Relaxed structures from a DFT study of the aqueous equilibrium [Zn(H2PO4)(H2O)5]⁺ ⇌ [Zn(HPO4)(H2O)5] + H⁺; ligand, in any protonation state: phosphate

They can include metastable forms and fragments. Learned potentials proposed many of the starting structures.

A dissolved species with 12 outer waters (35 H, 21 O, 1 P and 1 Zn atoms, singlet), relaxed in B3LYP-D4 in a continuum of water:
58
pbc="F F F"
Zn -0.566 -0.723 0.115
O -0.003 1.239 0.436
P 1.261 1.822 -0.229
O 1.416 3.33 0.294
O 1.097 1.907 -1.741
O 2.495 1.028 0.215
O -2.608 -0.192 0.498
O -0.236 -1.156 2.23
O -1.215 -2.729 -0.341
O -0.747 -0.22 -2.021
O 1.434 -1.432 -0.13
H 0.582 -0.665 2.502
H -0.061 0.478 -2.139
H -2.721 -0.027 1.464
H 2.001 -0.634 0.008
H -0.919 -2.982 -1.246
H -0.971 -0.758 2.751
H 1.69 -1.771 -1.028
H -3.22 -0.938 0.275
H -1.607 0.269 -2.11
H 1.486 3.361 1.291
H -0.795 -3.342 0.313
O -3.941 -2.424 -0.307
H -4.386 -2.939 0.383
H -3.017 -2.765 -0.331
O -1.168 3.342 -2.318
H -0.323 2.858 -2.135
H -1.148 4.108 -1.726
O 4.733 0.755 -1.259
H 3.94 0.872 -0.672
H 5.157 -0.059 -0.948
O -2.39 0.263 3.182
H -3.02 0.269 3.918
H -2.069 1.193 3.059
O 2.222 -2.225 -2.604
H 1.343 -2.478 -2.954
H 2.392 -1.308 -2.937
O -1.254 2.561 2.381
H -1.825 3.254 2.018
H -0.837 2.11 1.594
O -0.047 -3.892 1.811
H -0.632 -4.412 2.383
H -0.082 -2.975 2.167
O -2.976 1.31 -1.878
H -2.416 2.121 -1.938
H -2.981 1.052 -0.935
O 2.81 0.389 -3.272
H 3.612 0.463 -2.708
H 2.153 0.936 -2.775
O -0.488 -2.737 -2.995
H -0.667 -1.775 -2.858
H -1.051 -3.02 -3.73
O 1.397 3.149 2.998
H 1.693 2.217 3.088
H 0.417 3.071 2.977
O 2.001 0.356 2.799
H 2.303 0.554 1.874
H 2.754 -0.064 3.242

A dissolved species (12 H, 9 O, 1 P and 1 Zn atoms, charge +1, singlet), relaxed in B3LYP-D4 in a continuum of water:
23
pbc="F F F"
Zn 0.479 -0.178 0.602
O -0.955 -0.922 -0.668
P -1.956 -0.07 -1.411
O -3.003 -0.992 -2.184
O -1.071 0.644 -2.557
O -2.735 0.932 -0.624
O -0.861 1.327 1.331
O 1.795 -1.759 0.017
O -0.142 -1.423 2.226
O 2.068 0.587 1.812
O 1.233 1.16 -0.927
H -2.606 -1.693 -2.73
H -1.544 1.314 -3.08
H -0.484 2.22 1.314
H -1.642 1.352 0.721
H 1.654 -2.062 -0.895
H 2.739 -1.539 0.074
H -0.422 -0.94 3.02
H 0.529 -2.055 2.531
H 2.296 1.513 1.628
H 1.901 0.549 2.768
H 2.101 0.898 -1.274
H 0.626 1.137 -1.694

A dissolved species (10 H, 8 O, 1 P and 1 Zn atoms, charge +1, singlet), relaxed in B3LYP-D4 in a continuum of water:
20
pbc="F F F"
Zn 0.476 -0.539 0.635
O 0.296 1.389 0.012
P -0.269 1.74 -1.348
O 0.312 1.037 -2.529
O -1.845 1.438 -1.187
O -0.148 3.307 -1.607
O 0.747 -2.51 1.322
O -1.593 -0.722 0.695
O 1.367 -1.07 -1.154
O 1.553 0.073 2.27
H -2.363 1.488 -2.009
H -0.491 3.87 -0.891
H 0.371 -2.704 2.197
H 0.397 -3.199 0.733
H -1.954 -1.603 0.505
H -2.01 -0.106 0.059
H 1.068 -0.427 -1.848
H 1.169 -1.959 -1.49
H 1.389 0.983 2.568
H 1.53 -0.483 3.066

A dissolved species (12 H, 9 O, 1 P and 1 Zn atoms, charge +1, singlet), relaxed in B3LYP-D4 in a continuum of water:
23
pbc="F F F"
Zn -0.203 -0.747 -0.166
O 0.073 2.674 0.98
P 1.415 1.862 0.598
O 1.073 0.431 0.934
O 2.546 2.408 1.582
O 1.851 2.163 -0.797
O -1.643 -1.928 -1.22
O -0.814 -1.734 1.629
O 1.238 -2.305 -0.416
O -1.787 0.728 -0.019
O 0.502 0.107 -1.999
H 0.079 3.614 0.729
H 2.373 2.257 2.528
H -2.288 -1.408 -1.727
H -1.259 -2.554 -1.856
H -0.778 -1.163 2.414
H -1.718 -2.088 1.608
H 1.491 -2.475 -1.337
H 0.973 -3.167 -0.056
H -2.516 0.452 0.559
H -1.427 1.544 0.384
H -0.212 0.414 -2.58
H 1.031 0.914 -1.772

A dissolved species (12 H, 9 O, 1 P and 1 Zn atoms, charge +1, singlet), relaxed in B3LYP-D4 in a continuum of water:
23
pbc="F F F"
Zn 0.398 0.437 0.506
O -1.738 -1.077 -1.986
P -0.708 -2.011 -1.163
O -0.604 -1.329 0.18
O -1.43 -3.425 -1.012
O 0.553 -2.23 -1.932
O -1.037 0.917 2.021
O 1.632 -0.41 2.034
O -0.729 1.435 -1.051
O 1.924 -0.098 -0.896
O 1.366 2.317 0.811
H 1.626 2.5 1.729
H 1.428 -0.112 2.936
H -1.916 0.542 1.846
H -1.375 2.074 -0.708
H 2.102 0.593 -1.553
H 1.601 -0.882 -1.409
H 0.86 3.095 0.525
H -1.185 1.867 2.161
H -1.255 0.764 -1.531
H 2.582 -0.247 1.917
H -1.837 -1.311 -2.925
H -2.257 -3.41 -0.5

A dissolved species (12 H, 9 O, 1 P and 1 Zn atoms, charge +1, singlet), relaxed in B3LYP-D4 in a continuum of water:
23
pbc="F F F"
Zn 0.183 0.688 -0.413
O -0.959 -1.191 0.133
P -0.34 -2.17 1.301
O -0.334 -1.306 2.522
O 0.939 -2.749 0.787
O -1.389 -3.368 1.412
O 0.339 1.12 1.633
O 1.147 2.474 -0.962
O -1.721 1.608 -0.581
O 1.933 -0.496 -0.371
O -0.088 0.04 -2.406
H -1.119 -1.648 -0.713
H -2.229 -3.131 1.842
H -0.281 1.809 1.92
H 0.084 0.293 2.129
H 1.586 2.451 -1.829
H 1.822 2.788 -0.337
H -2.388 1.249 0.027
H -1.718 2.566 -0.424
H 1.743 -1.387 0.026
H 2.64 -0.112 0.172
H 0.73 -0.174 -2.885
H -0.581 0.647 -2.983

A dissolved species (10 H, 8 O, 1 P and 1 Zn atoms, charge +1, singlet), relaxed in B3LYP-D4 in a continuum of water:
20
pbc="F F F"
Zn 0.232 -0.855 -0.076
O -0.776 2.232 1.419
P -1.664 1.695 0.195
O -1.409 0.205 0.151
O -0.924 2.25 -1.131
O -3.065 2.174 0.277
O 1.975 -0.335 0.894
O -0.239 -2.057 1.608
O 0.255 -2.546 -1.244
O 0.842 0.231 -1.796
H 0.218 -2.913 1.662
H 2.365 0.513 0.625
H 0.792 -2.496 -2.052
H 0.402 1.108 -1.776
H 1.92 -0.308 1.864
H 0.498 -3.38 -0.806
H -1.049 3.197 -1.316
H -1.184 -2.263 1.69
H 1.793 0.405 -1.88
H -0.982 3.142 1.692

A dissolved species (12 H, 9 O, 1 P and 1 Zn atoms, charge +1, singlet), relaxed in B3LYP-D4 in a continuum of water:
23
pbc="F F F"
Zn 0.352 -0.554 -0.423
O -1.24 -0.067 0.785
P -1.833 1.317 0.894
O -3.146 1.286 1.8
O -2.178 2.027 -0.373
O -0.733 2.139 1.742
O 0.97 -1.992 1.039
O -0.329 0.771 -1.96
O 1.568 1.021 0.435
O 2.064 -1.037 -1.607
O -0.724 -2.118 -1.405
H -3.046 0.822 2.649
H -1.029 1.351 -1.567
H -0.908 3.093 1.818
H 1.93 -2.121 1.107
H 0.675 -1.768 1.937
H 0.362 1.37 -2.284
H 2.29 0.692 0.993
H 1.009 1.567 1.025
H 2.914 -0.745 -1.239
H 2.174 -1.986 -1.787
H -0.407 -3.014 -1.205
H -0.733 -2.056 -2.374

A dissolved species with 12 outer waters (36 H, 21 O, 1 P and 1 Zn atoms, charge +1, singlet), relaxed in B3LYP-D4 in a continuum of water:
59
pbc="F F F"
Zn -0.392 -0.661 -0.142
O 0.179 2.704 1.169
P 1.405 1.902 0.55
O 1.083 0.437 0.792
O 2.693 2.312 1.361
O 1.621 2.269 -0.897
O -2.059 -1.664 -1.038
O -1.113 -1.505 1.733
O 0.915 -2.304 -0.324
O -1.803 1.035 0.141
O 0.192 0.108 -2.038
H 0.148 3.705 0.982
H 2.727 1.996 2.325
H -2.22 -1.287 -1.935
H -1.833 -2.618 -1.148
H -0.575 -1.182 2.488
H -2.043 -1.227 1.872
H 1.688 -2.129 -0.932
H 0.422 -3.076 -0.683
H -2.567 0.701 0.658
H -1.355 1.724 0.675
H -0.579 0.182 -2.646
H 0.592 0.994 -1.921
O 0.125 5.246 0.642
H 0.51 5.235 -0.273
H -0.782 5.576 0.541
O 1.121 -0.691 3.24
H 1.466 -1.594 3.047
H 1.163 -0.243 2.359
O -0.99 -4.276 1.822
H -1.11 -3.297 1.861
H -1.709 -4.647 2.354
O -3.019 2.152 -2.094
H -3.958 2.27 -1.882
H -2.607 1.827 -1.26
O 3.051 -1.826 -1.851
H 3.235 -0.858 -1.971
H 2.937 -2.172 -2.749
O 1.351 4.833 -1.742
H 1.46 3.876 -1.511
H 0.768 4.844 -2.517
O 1.792 -3.208 2.189
H 1.028 -3.774 2.397
H 1.571 -2.875 1.289
O -3.666 -0.752 1.099
H -3.452 -1.226 0.268
H -4.601 -0.92 1.288
O -1.004 -4.181 -0.897
H -1.083 -4.418 0.061
H -1.065 -5.008 -1.398
O 2.817 1.409 3.813
H 2.244 0.604 3.789
H 2.405 2 4.462
O 3.623 0.835 -2.113
H 2.906 1.383 -1.71
H 3.667 1.116 -3.039
O -2.219 -0.124 -3.306
H -2.651 0.719 -3.012
H -2.453 -0.254 -4.237

A dissolved species (9 H, 8 O, 1 P and 1 Zn atoms, singlet), relaxed in B3LYP-D4 in a continuum of water:
19
pbc="F F F"
Zn 0.491 0.474 0.392
O -1.099 0.633 -0.826
P -1.76 -0.698 -1.264
O -2.367 -1.406 -0.06
O -0.8 -1.537 -2.091
O -2.953 -0.308 -2.295
O 2.112 0.383 1.756
O -0.651 -0.592 1.769
O 0.762 2.52 0.43
O 1.468 -0.728 -1.002
H 1.653 2.858 0.62
H -0.197 -1.318 2.224
H 0.714 -1.154 -1.518
H 2.963 0.691 1.401
H 2.287 -0.503 2.112
H 0.453 2.995 -0.359
H -1.378 -1.009 1.205
H -3.694 0.152 -1.867
H 1.996 -1.451 -0.626

A dissolved species (7 H, 7 O, 1 P and 1 Zn atoms, singlet), relaxed in B3LYP-D4 in a continuum of water:
16
pbc="F F F"
Zn -0.723 -0.694 0.295
O 0.428 0.289 1.507
P 1.184 1.517 0.929
O 2.001 2.242 1.955
O 0.251 2.382 0.087
O 2.204 0.755 -0.128
O -1.957 -2.107 0.956
O -1.676 0.829 -0.629
O 0.71 -1.405 -0.981
H -1.549 -2.947 1.229
H -0.991 1.57 -0.464
H 1.424 -0.724 -0.925
H 2.701 1.371 -0.691
H 0.465 -1.477 -1.918
H -2.696 -2.343 0.368
H -1.777 0.74 -1.59

A dissolved species (9 H, 8 O, 1 P and 1 Zn atoms, singlet), relaxed in B3LYP-D4 in a continuum of water:
19
pbc="F F F"
Zn 0.738 0.063 -0.379
O -0.448 1.429 0.401
P -1.661 1.01 1.264
O -2.674 0.429 0.088
O -2.334 2.167 1.945
O -1.325 -0.175 2.164
O 1.873 0.17 -2.083
O 2.533 0.659 0.621
O 0.544 -1.494 0.964
O -0.847 -0.646 -1.657
H -1.671 -0.422 -1.163
H 2.809 -0.082 -2.006
H -0.216 -1.113 1.529
H 2.423 0.698 1.585
H -3.464 -0.007 0.446
H 2.861 1.537 0.367
H -0.869 -1.606 -1.796
H 1.525 -0.306 -2.856
H 0.202 -2.311 0.567

A dissolved species (9 H, 8 O, 1 P and 1 Zn atoms, singlet), relaxed in B3LYP-D4 in a continuum of water:
19
pbc="F F F"
Zn 0.529 0.426 0.393
O -1.287 0.645 -0.344
P -1.876 -0.597 -1.069
O -2.178 -1.699 -0.065
O -0.996 -1.015 -2.234
O -3.263 -0.108 -1.752
O 1.155 1.155 2.212
O -0.038 -1.342 1.483
O 1.386 2.175 -0.465
O 1.402 -0.664 -1.16
H 1.631 2.893 0.141
H 0.595 -2.074 1.417
H 0.585 -0.897 -1.704
H 1.983 1.664 2.225
H 1.231 0.492 2.918
H 2.176 2.01 -1.006
H -0.863 -1.643 0.997
H -3.961 0.088 -1.105
H 1.788 -1.51 -0.884

A dissolved species (9 H, 8 O, 1 P and 1 Zn atoms, singlet), relaxed in B3LYP-D4 in a continuum of water:
19
pbc="F F F"
Zn -0.723 0.068 -0.264
O 1.187 0.676 -0.435
P 2.25 -0.193 0.283
O 3.694 0.474 -0.042
O 2.023 -0.166 1.789
O 2.32 -1.582 -0.331
O -0.249 -1.861 -0.921
O -2.757 -0.507 -0.331
O -1.344 1.739 -1.321
O -0.611 -0.071 1.813
H 0.383 -0.064 1.991
H -0.745 2.5 -1.249
H -0.441 -2.024 -1.858
H -2.946 -1.328 0.153
H 3.821 1.337 0.386
H -0.987 0.686 2.29
H -2.237 2.081 -1.152
H -3.388 0.146 0.015
H 0.75 -1.913 -0.815

A dissolved species (7 H, 7 O, 1 P and 1 Zn atoms, singlet), relaxed in B3LYP-D4 in a continuum of water:
16
pbc="F F F"
Zn -0.03 0.35 -0.983
O 1.456 1.498 2.925
P 0.91 0.619 1.84
O 0.622 1.386 0.52
O -0.63 0.163 2.245
O 1.687 -0.664 1.565
O 1.241 -1.22 -0.909
O -1.825 -0.239 -0.2
O -0.226 1.124 -2.805
H -0.667 -0.435 3.009
H 1.502 -1.168 0.079
H 0.845 -2.093 -1.059
H -2.132 -1.131 -0.433
H -1.657 -0.243 0.774
H -1.089 1.52 -3.019
H -0.007 0.534 -3.548

A dissolved species (9 H, 8 O, 1 P and 1 Zn atoms, singlet), relaxed in B3LYP-D4 in a continuum of water:
19
pbc="F F F"
Zn 0.23 -0.508 -0.559
O -1.598 0.095 -0.158
P -1.899 0.877 1.142
O -3.366 1.092 1.379
O -1.205 2.337 0.775
O -1.116 0.317 2.326
O -0.144 -2.605 -0.589
O 0.902 -0.709 -2.491
O 0.975 1.515 -0.679
O 1.02 -0.759 1.342
H -1.174 2.945 1.531
H -0.139 -3.047 -1.454
H 0.46 -3.122 -0.03
H 1.497 -0.008 -2.805
H 1.328 -1.552 -2.722
H 1.84 1.651 -0.259
H 0.33 2.029 -0.137
H 1.8 -0.207 1.511
H 0.257 -0.342 1.876

A dissolved species (9 H, 8 O, 1 P and 1 Zn atoms, singlet), relaxed in B3LYP-D4 in a continuum of water:
19
pbc="F F F"
Zn -0.023 -0.438 0.014
O -0.8 0.985 1.39
P -1.251 1.925 0.25
O -0.012 2.995 0.033
O -2.515 2.695 0.494
O -1.161 1.078 -1.03
O -1.689 -1.771 0.129
O 1.79 0.775 -0.133
O 1.011 -1.639 1.419
O 0.601 -1.572 -1.661
H 0.059 3.644 0.752
H -1.491 -2.65 0.491
H -2.404 -1.42 0.686
H 2.276 0.674 -0.967
H 1.475 1.704 -0.126
H 0.879 -2.596 1.317
H 1.974 -1.509 1.41
H 1.369 -1.206 -2.129
H -0.086 -1.673 -2.341

A dissolved species (11 H, 9 O, 1 P and 1 Zn atoms, singlet), relaxed in B3LYP-D4 in a continuum of water:
22
pbc="F F F"
Zn 0.576 -0.161 0.296
O -0.648 -0.405 -1.299
P -2.001 0.342 -1.322
O -2.691 0.008 -2.758
O -2.915 -0.168 -0.215
O -1.804 1.849 -1.34
O 1.042 -2.259 0.523
O -1.063 -0.467 1.663
O 2.314 -0.045 -0.974
O 1.916 0.175 1.942
O 0.288 1.988 0.292
H -1.142 0.225 2.338
H 1.042 2.455 -0.1
H 2.109 0.306 -1.856
H 1.623 0.88 2.543
H 0.266 -2.777 0.795
H -1.878 -0.378 1.081
H -0.477 2.11 -0.347
H 1.347 -2.674 -0.3
H 3.023 0.523 -0.631
H -2.969 -0.919 -2.839
H 2.041 -0.606 2.505
